Relaxed structures from a DFT study of P at the coincidence interface of Rh(111) with Al-terminated α-Al2O3(0001)

They can include metastable forms and reference structures, such as a clean host or a free molecule. Learned potentials proposed many of the starting structures, and made any amorphous part.

A periodic cell (Al32O48PRh83), relaxed in r2SCAN with the first 28 atoms held:
164
Lattice="8.0621 4.6547 0 -8.0621 4.6547 0 0 0 24.9" pbc="T T T"
O 1.308 0.843 20.363
O 2.65 3.04 20.363
O 0.077 3.103 20.363
O -2.723 3.17 20.363
O 5.339 3.17 20.363
O -3.954 5.43 20.363
O -1.381 5.367 20.363
O 4.108 5.43 20.363
O 6.681 5.367 20.363
O 1.308 5.498 20.363
O 2.65 7.694 20.363
O 0.077 7.758 20.363
Al -1.342 2.329 20.955
Al -5.374 4.656 20.955
Al 2.689 4.656 20.955
Al -1.342 6.983 20.955
Rh 0.012 1.549 23.277
Rh 2.687 1.564 23.277
Rh -4.019 3.876 23.277
Rh -1.344 3.892 23.277
Rh 1.336 3.872 23.277
Rh 4.043 3.876 23.277
Rh 6.718 3.892 23.277
Rh -2.695 6.2 23.277
Rh 0.012 6.203 23.277
Rh 2.687 6.219 23.277
Rh 5.367 6.2 23.277
Rh 1.336 8.527 23.277
Rh -1.344 0.789 0.54
Rh -5.374 3.116 0.541
Rh -2.68 3.096 0.54
Rh -0.015 3.098 0.538
Rh 2.688 3.118 0.54
Rh -6.711 5.423 0.539
Rh -4.044 5.425 0.54
Rh -1.345 5.443 0.54
Rh 1.353 5.423 0.54
Rh 4.017 5.427 0.54
Rh -2.679 7.752 0.54
Rh -0.013 7.754 0.539
Rh 0 0 2.712
Rh -4.033 2.329 2.711
Rh -1.347 2.329 2.727
Rh 1.342 2.33 2.703
Rh 4.029 2.33 2.707
Rh -5.378 4.657 2.726
Rh -2.691 4.659 2.71
Rh -0.003 4.656 2.707
Rh 2.683 4.656 2.731
Rh 5.372 4.657 2.707
Rh -1.345 6.983 2.724
Rh 1.341 6.984 2.704
Rh -2.693 1.555 4.92
Rh -0.003 1.555 4.912
Rh 2.685 1.554 4.917
Rh -6.722 3.881 4.918
Rh -4.035 3.881 4.921
Rh -1.349 3.881 4.917
Rh 1.345 3.884 4.913
Rh 4.026 3.882 4.917
Rh 6.714 3.88 4.912
Rh -2.691 6.202 4.913
Rh -0.003 6.207 4.917
Rh 2.682 6.209 4.921
Rh -1.342 0.775 7.102
Rh 1.337 0.782 7.12
Rh -5.388 3.111 7.106
Rh -2.692 3.106 7.121
Rh 0.019 3.114 7.08
Rh 2.693 3.108 7.126
Rh -4.04 5.429 7.125
Rh -1.344 5.426 7.126
Rh 1.343 5.438 7.125
Rh 4.026 5.433 7.121
Rh -2.687 7.735 7.081
Rh -0.012 7.761 7.12
Rh -1.335 2.346 9.263
Rh 1.34 2.338 9.285
Rh 4.03 2.334 9.322
Rh -8.053 4.65 9.313
Rh 5.363 4.639 9.255
Rh -5.385 4.66 9.3
Rh -2.701 4.67 9.3
Rh -0.005 4.652 9.321
Rh 2.667 4.659 9.316
Rh -1.355 6.981 9.3
Rh 1.334 6.988 9.287
Rh -4.031 2.327 9.363
P -2.499 1.445 11.068
Rh 2.597 1.527 11.492
Rh -0.046 1.614 11.495
Rh -1.503 3.769 11.512
Rh 1.4 3.831 11.483
Rh 6.635 3.889 11.497
Rh -4.072 3.969 11.497
Rh 4.047 4.071 11.513
Rh -2.622 6.174 11.48
Rh 2.583 6.195 11.496
Rh -0.025 6.295 11.494
Rh 1.377 8.51 11.482
Al 4.03 2.337 13.412
Al -0.015 4.644 13.412
Al 4.083 6.944 13.391
Al 8.056 4.656 13.457
O 2.571 1.52 13.803
O 0.025 1.672 13.825
O -1.473 3.838 13.816
O 1.422 3.793 13.806
O 6.592 3.849 13.817
O -3.997 3.969 13.8
O 4.059 4.002 13.811
O -2.61 6.117 13.81
O 2.586 6.182 13.799
O 0.028 6.316 13.804
O 1.425 8.443 13.812
O 5.441 6.112 13.937
Al -1.352 2.322 14.819
Al -5.369 4.646 14.781
Al 2.683 4.658 14.789
Al -1.348 6.981 14.79
Al 1.342 2.326 15.049
Al 1.348 6.982 15.042
Al -2.689 4.649 15.053
Al 5.371 4.67 15.077
O -1.328 0.871 16.014
O -2.597 3.067 16.014
O -0.082 3.063 15.98
O -5.367 3.2 15.976
O 2.692 3.196 15.97
O -6.634 5.373 15.972
O -4.119 5.386 15.969
O 1.42 5.379 15.967
O 3.926 5.375 16.008
O -1.338 5.529 15.974
O -2.607 7.705 15.98
O -0.086 7.715 15.971
Al -4.03 2.329 16.918
Al 4.029 2.326 16.912
Al -8.055 4.652 16.922
Al 0.002 4.656 16.913
Al -1.342 2.327 17.407
Al -5.373 4.653 17.39
Al 2.694 4.659 17.395
Al -1.344 6.983 17.394
O 0.025 1.446 18.194
O 2.771 1.621 18.182
O -4.013 3.774 18.189
O 4.051 3.768 18.189
O 1.246 3.919 18.184
O 6.804 3.946 18.191
O -1.255 3.951 18.193
O 0.021 6.101 18.183
O -2.789 6.241 18.183
O 5.272 6.243 18.195
O 2.768 6.279 18.19
O 1.244 8.571 18.185
Al 1.346 2.329 19.242
Al -2.686 4.655 19.242
Al 5.376 4.654 19.243
Al 1.345 6.983 19.242
Al 0.001 0.002 19.495
Al -4.031 2.328 19.495
Al 4.032 2.328 19.492
Al 0.002 4.656 19.493

A periodic cell (Al32O48PRh83), relaxed in r2SCAN with the first 28 atoms held:
164
Lattice="8.0621 4.6547 0 -8.0621 4.6547 0 0 0 24.9" pbc="T T T"
O 1.308 0.843 20.363
O 2.65 3.04 20.363
O 0.077 3.103 20.363
O -2.723 3.17 20.363
O 5.339 3.17 20.363
O -3.954 5.43 20.363
O -1.381 5.367 20.363
O 4.108 5.43 20.363
O 6.681 5.367 20.363
O 1.308 5.498 20.363
O 2.65 7.694 20.363
O 0.077 7.758 20.363
Al -1.342 2.329 20.955
Al -5.374 4.656 20.955
Al 2.689 4.656 20.955
Al -1.342 6.983 20.955
Rh 0.012 1.549 23.277
Rh 2.687 1.564 23.277
Rh -4.019 3.876 23.277
Rh -1.344 3.892 23.277
Rh 1.336 3.872 23.277
Rh 4.043 3.876 23.277
Rh 6.718 3.892 23.277
Rh -2.695 6.2 23.277
Rh 0.012 6.203 23.277
Rh 2.687 6.219 23.277
Rh 5.367 6.2 23.277
Rh 1.336 8.527 23.277
Rh -1.343 0.791 0.543
Rh -5.373 3.118 0.542
Rh -2.677 3.097 0.543
Rh -0.013 3.099 0.542
Rh 2.688 3.119 0.542
Rh -6.707 5.423 0.544
Rh -4.044 5.427 0.541
Rh -1.343 5.448 0.545
Rh 1.355 5.424 0.542
Rh 4.017 5.426 0.544
Rh -2.677 7.753 0.542
Rh -0.013 7.755 0.541
Rh 0.001 0.004 2.711
Rh -4.03 2.329 2.711
Rh -1.343 2.331 2.736
Rh 1.344 2.329 2.708
Rh 4.031 2.331 2.712
Rh -5.367 4.654 2.742
Rh -2.687 4.66 2.707
Rh -0.001 4.659 2.71
Rh 2.682 4.654 2.742
Rh 5.373 4.658 2.709
Rh -1.343 6.992 2.741
Rh 1.344 6.985 2.709
Rh -2.683 1.557 4.926
Rh -0.002 1.558 4.924
Rh 2.684 1.561 4.922
Rh -6.723 3.884 4.923
Rh -4.028 3.882 4.926
Rh -1.344 3.883 4.923
Rh 1.342 3.883 4.927
Rh 4.037 3.885 4.924
Rh 6.719 3.886 4.926
Rh -2.689 6.209 4.924
Rh 0.003 6.21 4.923
Rh 2.691 6.216 4.921
Rh -1.342 0.812 7.145
Rh 1.345 0.787 7.118
Rh -5.375 3.113 7.127
Rh -2.677 3.112 7.136
Rh -0.014 3.113 7.131
Rh 2.691 3.111 7.13
Rh 5.377 3.11 7.131
Rh -4.037 5.442 7.124
Rh -1.343 5.439 7.12
Rh 1.351 5.436 7.125
Rh 4.032 5.443 7.12
Rh 0 7.764 7.131
Rh -0.001 0.02 9.315
Rh -4.002 2.338 9.309
Rh 1.299 2.337 9.28
Rh -2.682 4.647 9.27
Rh 2.695 4.647 9.3
Rh -5.378 4.653 9.298
Rh -0.011 4.652 9.305
Rh 5.388 4.688 9.285
Rh -4.03 6.979 9.322
Rh -1.339 6.987 9.305
Rh 1.352 6.973 9.284
P -1.279 2.137 9.521
Rh -1.402 3.831 11.41
Rh 0.02 1.621 11.48
Rh -6.635 3.831 11.485
Rh 1.419 3.839 11.481
Rh -4.022 3.962 11.476
Rh 4.034 3.958 11.483
Rh -5.439 6.164 11.478
Rh -2.608 6.159 11.478
Rh 2.616 6.16 11.48
Rh 5.442 6.159 11.465
Rh 0.006 6.295 11.482
Rh -1.416 8.485 11.495
Al -4.033 2.33 13.422
Al -0.01 4.65 13.404
Al -4.029 6.977 13.418
Al 0.002 9.301 13.428
O 2.569 1.521 13.812
O 0.032 1.663 13.809
O -1.462 3.842 13.812
O 1.421 3.792 13.813
O 6.599 3.846 13.814
O -3.997 3.997 13.815
O 4.063 3.992 13.811
O -2.601 6.115 13.814
O 5.458 6.12 13.806
O 2.571 6.174 13.813
O 0.034 6.317 13.814
O 1.432 8.441 13.814
Al -1.344 2.326 14.788
Al -5.373 4.654 14.792
Al 2.685 4.651 14.789
Al -1.343 6.977 14.792
Al 1.342 2.327 15.047
Al -2.684 4.651 15.047
Al 5.373 4.653 15.047
Al 1.345 6.978 15.05
O -1.338 0.87 15.973
O -2.606 3.046 15.977
O -0.087 3.056 15.978
O -5.368 3.199 15.978
O 2.693 3.198 15.975
O -6.638 5.375 15.975
O -4.117 5.386 15.977
O 1.427 5.375 15.979
O 3.944 5.385 15.975
O -1.337 5.526 15.979
O -2.606 7.702 15.976
O -0.086 7.713 15.976
Al -8.062 4.654 16.915
Al 0.001 4.653 16.914
Al -4.031 6.981 16.914
Al 4.032 6.98 16.915
Al -1.343 2.327 17.393
Al -5.373 4.654 17.395
Al 2.688 4.654 17.393
Al -1.343 6.981 17.395
O 0.02 1.444 18.184
O 2.771 1.622 18.185
O -4.01 3.772 18.185
O 4.051 3.772 18.184
O -1.26 3.949 18.185
O 1.242 3.915 18.185
O 6.802 3.949 18.184
O 0.021 6.099 18.185
O -2.789 6.243 18.186
O 5.274 6.242 18.184
O 2.772 6.276 18.185
O 1.242 8.57 18.185
Al 1.345 2.328 19.243
Al -2.686 4.655 19.243
Al 5.376 4.655 19.243
Al 1.345 6.983 19.243
Al 0.001 0.001 19.494
Al -4.03 2.328 19.494
Al 4.032 2.328 19.494
Al 0.001 4.655 19.494

A periodic cell (Al32O48PRh83), relaxed in r2SCAN with the first 28 atoms held:
164
Lattice="8.0621 4.6547 0 -8.0621 4.6547 0 0 0 24.9" pbc="T T T"
O 1.308 0.843 20.363
O 2.65 3.04 20.363
O 0.077 3.103 20.363
O -2.723 3.17 20.363
O 5.339 3.17 20.363
O -3.954 5.43 20.363
O -1.381 5.367 20.363
O 4.108 5.43 20.363
O 6.681 5.367 20.363
O 1.308 5.498 20.363
O 2.65 7.694 20.363
O 0.077 7.758 20.363
Al -1.342 2.329 20.955
Al -5.374 4.656 20.955
Al 2.689 4.656 20.955
Al -1.342 6.983 20.955
Rh 0.012 1.549 23.277
Rh 2.687 1.564 23.277
Rh -4.019 3.876 23.277
Rh -1.344 3.892 23.277
Rh 1.336 3.872 23.277
Rh 4.043 3.876 23.277
Rh 6.718 3.892 23.277
Rh -2.695 6.2 23.277
Rh 0.012 6.203 23.277
Rh 2.687 6.219 23.277
Rh 5.367 6.2 23.277
Rh 1.336 8.527 23.277
Rh -1.343 0.787 0.545
Rh -5.374 3.115 0.542
Rh -2.675 3.096 0.541
Rh -0.009 3.097 0.544
Rh 2.688 3.115 0.543
Rh -6.707 5.425 0.544
Rh -4.039 5.424 0.545
Rh -1.342 5.443 0.542
Rh 1.354 5.425 0.545
Rh 4.021 5.424 0.542
Rh -2.676 7.752 0.542
Rh -0.009 7.752 0.542
Rh 0.001 0.001 2.712
Rh -4.029 2.327 2.712
Rh -1.342 2.326 2.73
Rh 1.346 2.327 2.718
Rh -5.37 4.655 2.729
Rh -2.68 4.652 2.719
Rh 0.004 4.655 2.712
Rh 2.688 4.656 2.729
Rh 5.37 4.651 2.721
Rh -4.029 6.981 2.711
Rh -1.341 6.982 2.732
Rh 1.346 6.99 2.721
Rh -2.68 1.555 4.925
Rh 0.006 1.555 4.928
Rh 2.689 1.552 4.926
Rh -6.715 3.88 4.927
Rh -4.03 3.877 4.923
Rh -1.34 3.878 4.924
Rh 1.346 3.874 4.928
Rh 4.034 3.878 4.926
Rh -2.684 6.208 4.925
Rh 0.002 6.201 4.923
Rh 2.693 6.2 4.922
Rh -1.335 8.534 4.922
Rh -1.333 0.772 7.12
Rh -2.68 3.103 7.13
Rh 2.688 3.089 7.139
Rh 5.382 3.107 7.126
Rh -6.706 5.435 7.142
Rh -4.026 5.428 7.122
Rh -1.339 5.431 7.13
Rh 1.354 5.429 7.117
Rh 4.037 5.432 7.129
Rh 0.005 7.754 7.127
Rh 2.694 7.751 7.124
Rh 0.031 3.087 7.155
Rh 0.021 0.02 9.311
Rh -4.034 2.332 9.322
Rh -1.313 2.324 9.3
Rh 2.674 4.616 9.294
Rh -5.377 4.663 9.285
Rh -2.682 4.659 9.293
Rh 0.013 4.652 9.317
Rh 5.37 4.668 9.288
Rh -4.039 6.975 9.308
Rh -1.349 6.998 9.299
Rh 1.339 6.983 9.286
P 1.203 2.496 9.45
Rh 2.616 1.528 11.409
Rh -2.617 1.511 11.482
Rh 0.004 1.634 11.457
Rh -6.641 3.843 11.477
Rh -1.423 3.841 11.496
Rh 1.413 3.848 11.471
Rh 6.639 3.842 11.482
Rh -4.027 3.972 11.479
Rh 4.035 3.965 11.482
Rh -2.607 6.163 11.483
Rh 2.614 6.173 11.477
Rh 0.003 6.304 11.486
Al -4.035 2.332 13.417
Al -8.061 4.654 13.419
Al -0.003 4.661 13.425
Al -4.041 6.975 13.404
O 2.562 1.527 13.816
O 0.033 1.669 13.805
O 1.424 3.793 13.808
O -1.464 3.851 13.812
O 6.6 3.853 13.813
O -4 4 13.814
O 4.062 3.989 13.811
O -2.608 6.123 13.813
O 5.455 6.121 13.81
O 2.568 6.177 13.81
O 0.031 6.329 13.812
O 1.429 8.448 13.814
Al -1.344 2.327 14.787
Al -5.377 4.66 14.79
Al 2.686 4.654 14.787
Al -1.348 6.985 14.79
Al 1.344 2.328 15.045
Al -2.69 4.657 15.05
Al 5.372 4.655 15.046
Al 1.343 6.985 15.05
O -1.339 0.874 15.974
O -2.607 3.05 15.975
O -0.088 3.061 15.973
O -5.369 3.202 15.976
O 2.691 3.203 15.977
O -6.639 5.378 15.977
O -4.12 5.388 15.979
O 1.423 5.378 15.974
O 3.943 5.388 15.974
O -1.339 5.529 15.974
O -2.607 7.706 15.978
O -0.089 7.716 15.977
Al -0.001 0.002 16.914
Al -4.032 2.328 16.914
Al 4.03 2.329 16.914
Al 0 4.656 16.914
Al -1.344 2.329 17.392
Al -5.374 4.656 17.394
Al 2.687 4.655 17.392
Al -1.344 6.984 17.394
O 0.019 1.446 18.184
O 2.77 1.623 18.186
O -4.011 3.773 18.185
O 4.051 3.773 18.185
O 1.241 3.917 18.184
O -1.26 3.95 18.184
O 6.802 3.951 18.185
O 0.019 6.101 18.184
O -2.789 6.244 18.185
O 5.272 6.244 18.184
O 2.77 6.277 18.184
O 1.242 8.572 18.185
Al 1.345 2.329 19.242
Al -2.687 4.656 19.242
Al 5.375 4.656 19.243
Al 1.345 6.983 19.242
Al 0.001 0.001 19.494
Al -4.03 2.328 19.494
Al 4.032 2.328 19.494
Al 0.001 4.656 19.494

A periodic cell (Al32O48PRh83), relaxed in r2SCAN with the first 28 atoms held:
164
Lattice="8.0621 4.6547 0 -8.0621 4.6547 0 0 0 24.9" pbc="T T T"
O 1.308 0.843 20.363
O 2.65 3.04 20.363
O 0.077 3.103 20.363
O -2.723 3.17 20.363
O 5.339 3.17 20.363
O -3.954 5.43 20.363
O -1.381 5.367 20.363
O 4.108 5.43 20.363
O 6.681 5.367 20.363
O 1.308 5.498 20.363
O 2.65 7.694 20.363
O 0.077 7.758 20.363
Al -1.342 2.329 20.955
Al -5.374 4.656 20.955
Al 2.689 4.656 20.955
Al -1.342 6.983 20.955
Rh 0.012 1.549 23.277
Rh 2.687 1.564 23.277
Rh -4.019 3.876 23.277
Rh -1.344 3.892 23.277
Rh 1.336 3.872 23.277
Rh 4.043 3.876 23.277
Rh 6.718 3.892 23.277
Rh -2.695 6.2 23.277
Rh 0.012 6.203 23.277
Rh 2.687 6.219 23.277
Rh 5.367 6.2 23.277
Rh 1.336 8.527 23.277
Rh -1.342 0.789 0.54
Rh -5.371 3.114 0.542
Rh -2.679 3.096 0.54
Rh -0.012 3.102 0.541
Rh 2.692 3.116 0.541
Rh -6.709 5.423 0.54
Rh -4.042 5.428 0.54
Rh -1.341 5.442 0.54
Rh 1.353 5.421 0.541
Rh 4.019 5.428 0.54
Rh -2.679 7.749 0.542
Rh -0.012 7.754 0.54
Rh 0.001 0.001 2.71
Rh -4.024 2.325 2.722
Rh -1.342 2.331 2.723
Rh 1.344 2.33 2.702
Rh 4.026 2.325 2.722
Rh -5.372 4.654 2.723
Rh -2.687 4.656 2.707
Rh 0.001 4.663 2.722
Rh 2.688 4.656 2.729
Rh 5.374 4.654 2.703
Rh -1.345 6.983 2.724
Rh 1.346 6.983 2.702
Rh -2.687 1.553 4.92
Rh 0.002 1.551 4.91
Rh 2.689 1.553 4.918
Rh -6.719 3.88 4.911
Rh -4.031 3.883 4.92
Rh -1.345 3.877 4.921
Rh 1.346 3.877 4.921
Rh 4.034 3.883 4.921
Rh 6.72 3.881 4.91
Rh -2.683 6.207 4.921
Rh 0.001 6.206 4.919
Rh 2.685 6.207 4.921
Rh -1.328 0.771 7.103
Rh 1.335 0.771 7.103
Rh -5.377 3.109 7.115
Rh -2.687 3.103 7.128
Rh 0.001 3.099 7.115
Rh 2.692 3.104 7.127
Rh 5.383 3.107 7.116
Rh -4.03 5.435 7.128
Rh -1.339 5.432 7.129
Rh 1.344 5.43 7.128
Rh 4.032 5.434 7.128
Rh 0.003 7.775 7.103
Rh -4.033 2.329 9.318
Rh -1.323 2.293 9.282
Rh 1.327 2.296 9.267
Rh 4.035 2.33 9.317
Rh -5.415 4.658 9.281
Rh -2.687 4.655 9.283
Rh 0 4.653 9.318
Rh 2.688 4.656 9.297
Rh 5.417 4.658 9.27
Rh -1.318 7.021 9.284
Rh 1.326 7.014 9.268
P 8.039 4.641 9.736
Rh 2.628 1.519 11.474
Rh 0 1.615 11.495
Rh -1.413 3.844 11.471
Rh 1.409 3.84 11.472
Rh 6.657 3.846 11.504
Rh -4.028 3.954 11.471
Rh 4.029 3.956 11.475
Rh -2.625 6.164 11.472
Rh 2.619 6.167 11.473
Rh 5.43 6.173 11.478
Rh 0.001 6.271 11.479
Rh 1.397 8.5 11.495
Al -4.031 2.328 13.418
Al 4.031 2.327 13.418
Al 0 4.654 13.418
Al 0.001 0.001 13.481
O 2.571 1.524 13.82
O 0.032 1.676 13.815
O 1.427 3.792 13.819
O 6.596 3.846 13.818
O -1.461 3.852 13.818
O -3.996 3.995 13.819
O 4.065 3.994 13.819
O -2.605 6.119 13.819
O 5.457 6.12 13.82
O 2.571 6.178 13.819
O 0.034 6.321 13.82
O 1.435 8.443 13.815
Al -1.347 2.332 14.795
Al -5.369 4.656 14.795
Al 2.688 4.655 14.792
Al -1.345 6.977 14.796
Al 1.347 2.332 15.054
Al -2.687 4.655 15.051
Al 5.37 4.655 15.055
Al 1.347 6.978 15.054
O -1.335 0.871 15.974
O -2.605 3.05 15.983
O -0.087 3.059 15.982
O -5.369 3.202 15.982
O 2.694 3.202 15.982
O -6.641 5.377 15.974
O -4.118 5.387 15.983
O 1.426 5.376 15.982
O 3.943 5.387 15.982
O -1.338 5.528 15.983
O -2.604 7.704 15.982
O -0.085 7.718 15.975
Al 0.001 0.001 16.92
Al -4.03 2.328 16.918
Al 4.031 2.328 16.918
Al 0.001 4.655 16.918
Al -1.342 2.33 17.397
Al -5.372 4.654 17.397
Al 2.688 4.655 17.396
Al -1.345 6.982 17.398
O 0.02 1.445 18.186
O 2.77 1.622 18.186
O -4.01 3.772 18.188
O 4.051 3.772 18.187
O 1.242 3.917 18.187
O 6.803 3.95 18.186
O -1.259 3.951 18.188
O 0.02 6.101 18.186
O -2.79 6.243 18.188
O 5.274 6.243 18.186
O 2.771 6.277 18.187
O 1.242 8.572 18.186
Al 1.345 2.329 19.244
Al -2.686 4.655 19.245
Al 5.376 4.656 19.244
Al 1.345 6.983 19.244
Al 0.001 0.001 19.496
Al -4.03 2.328 19.496
Al 4.032 2.328 19.496
Al 0.001 4.656 19.496

A periodic cell (Al32O48PRh84), relaxed in r2SCAN with the first 28 atoms held:
165
Lattice="8.0621 4.6547 0 -8.0621 4.6547 0 0 0 24.9" pbc="T T T"
O 1.308 0.843 20.363
O 2.65 3.04 20.363
O 0.077 3.103 20.363
O -2.723 3.17 20.363
O 5.339 3.17 20.363
O -3.954 5.43 20.363
O -1.381 5.367 20.363
O 4.108 5.43 20.363
O 6.681 5.367 20.363
O 1.308 5.498 20.363
O 2.65 7.694 20.363
O 0.077 7.758 20.363
Al -1.342 2.329 20.955
Al -5.374 4.656 20.955
Al 2.689 4.656 20.955
Al -1.342 6.983 20.955
Rh 0.012 1.549 23.277
Rh 2.687 1.564 23.277
Rh -4.019 3.876 23.277
Rh -1.344 3.892 23.277
Rh 1.336 3.872 23.277
Rh 4.043 3.876 23.277
Rh 6.718 3.892 23.277
Rh -2.695 6.2 23.277
Rh 0.012 6.203 23.277
Rh 2.687 6.219 23.277
Rh 5.367 6.2 23.277
Rh 1.336 8.527 23.277
Rh -1.342 0.793 0.524
Rh -5.376 3.121 0.523
Rh -2.678 3.1 0.527
Rh -0.013 3.104 0.526
Rh 2.689 3.121 0.527
Rh -6.709 5.426 0.524
Rh -4.042 5.432 0.526
Rh -1.341 5.449 0.524
Rh 1.352 5.428 0.524
Rh 4.018 5.431 0.526
Rh -2.676 7.755 0.523
Rh -0.012 7.758 0.529
Rh -0.001 0.01 2.685
Rh -4.034 2.338 2.681
Rh -1.346 2.335 2.697
Rh 1.344 2.336 2.677
Rh 4.032 2.338 2.681
Rh -5.373 4.665 2.697
Rh -2.687 4.663 2.678
Rh -0.001 4.661 2.683
Rh 2.685 4.664 2.698
Rh 5.371 4.665 2.677
Rh -1.345 6.99 2.702
Rh 1.344 6.99 2.683
Rh -2.696 1.567 4.876
Rh -0.001 1.565 4.869
Rh 2.693 1.566 4.875
Rh -6.717 3.893 4.873
Rh -4.03 3.892 4.879
Rh -1.345 3.887 4.878
Rh 1.342 3.887 4.879
Rh 4.026 3.892 4.879
Rh 6.714 3.893 4.872
Rh -2.69 6.218 4.874
Rh -0.001 6.215 4.873
Rh 2.687 6.218 4.873
Rh -1.388 0.804 7.031
Rh 1.385 0.804 7.031
Rh 5.35 3.14 7.048
Rh -1.335 5.412 7.045
Rh 1.333 5.414 7.048
Rh -0.002 7.777 7.039
Rh -5.355 3.139 7.051
Rh -2.695 3.119 7.072
Rh -0.003 3.11 7.082
Rh 2.692 3.121 7.071
Rh -4.027 5.451 7.086
Rh 4.02 5.451 7.087
Rh -0.003 0.243 9.098
Rh -1.484 6.913 9.125
Rh 1.471 6.917 9.127
Rh 1.371 2.385 9.247
Rh -2.704 4.645 9.248
Rh -4.011 2.343 9.294
Rh 4.003 2.341 9.295
Rh -1.376 2.387 9.26
Rh 2.697 4.647 9.262
Rh -5.392 4.661 9.309
Rh -0.004 4.67 9.321
Rh 5.386 4.659 9.294
P -0.016 7.873 10.406
Rh -2.647 1.56 11.462
Rh -0.002 1.618 11.451
Rh 2.634 1.555 11.468
Rh 1.387 3.845 11.49
Rh -1.392 3.853 11.491
Rh 3.973 3.949 11.465
Rh -3.977 3.951 11.468
Rh -2.653 6.162 11.456
Rh 2.65 6.161 11.458
Rh 0.009 6.085 11.631
Rh -6.508 3.914 11.69
Rh 6.497 3.934 11.697
Al -4.027 6.968 13.427
Al 4.03 6.97 13.429
Al 0.006 0.043 13.515
Al 0.002 4.587 13.603
O -1.497 3.829 13.847
O 1.468 3.77 13.846
O 2.577 1.511 13.852
O 0.036 1.704 13.859
O 6.622 3.849 13.889
O -4.005 3.978 13.851
O 4.08 3.975 13.854
O -2.606 6.113 13.857
O 5.451 6.106 13.857
O 2.575 6.175 13.86
O 0.036 6.285 13.87
O 1.412 8.44 13.888
Al -1.36 2.317 14.827
Al -5.364 4.649 14.831
Al 2.709 4.649 14.817
Al -1.347 6.964 14.832
Al 1.359 2.322 15.086
Al -2.699 4.646 15.077
Al 5.37 4.646 15.093
Al 1.354 6.968 15.095
O -1.334 0.868 16.007
O -2.605 3.044 16.015
O -0.084 3.07 15.99
O -5.368 3.197 16.016
O 2.7 3.196 16.012
O -6.638 5.372 16.005
O -4.118 5.378 16.013
O 1.426 5.362 16.001
O 3.946 5.378 16.014
O -1.337 5.511 16.002
O -2.599 7.697 16.017
O -0.084 7.701 16.012
Al 0.001 4.651 16.945
Al -4.028 6.976 16.938
Al 4.031 6.977 16.939
Al 0.003 9.304 16.94
Al -1.346 2.326 17.418
Al -5.371 4.65 17.42
Al 2.691 4.647 17.415
Al -1.343 6.982 17.419
O 0.022 1.446 18.196
O 2.772 1.619 18.201
O -4.009 3.768 18.204
O 4.054 3.768 18.203
O -1.258 3.947 18.202
O 1.242 3.913 18.201
O 6.804 3.95 18.202
O 0.021 6.097 18.2
O -2.787 6.238 18.201
O 5.273 6.239 18.202
O 2.77 6.272 18.199
O 1.242 8.569 18.202
Al 1.345 2.327 19.25
Al -2.686 4.654 19.252
Al 5.376 4.654 19.252
Al 1.346 6.981 19.251
Al 0.001 0.001 19.504
Al -4.03 2.327 19.504
Al 4.032 2.328 19.504
Al 0.002 4.655 19.506
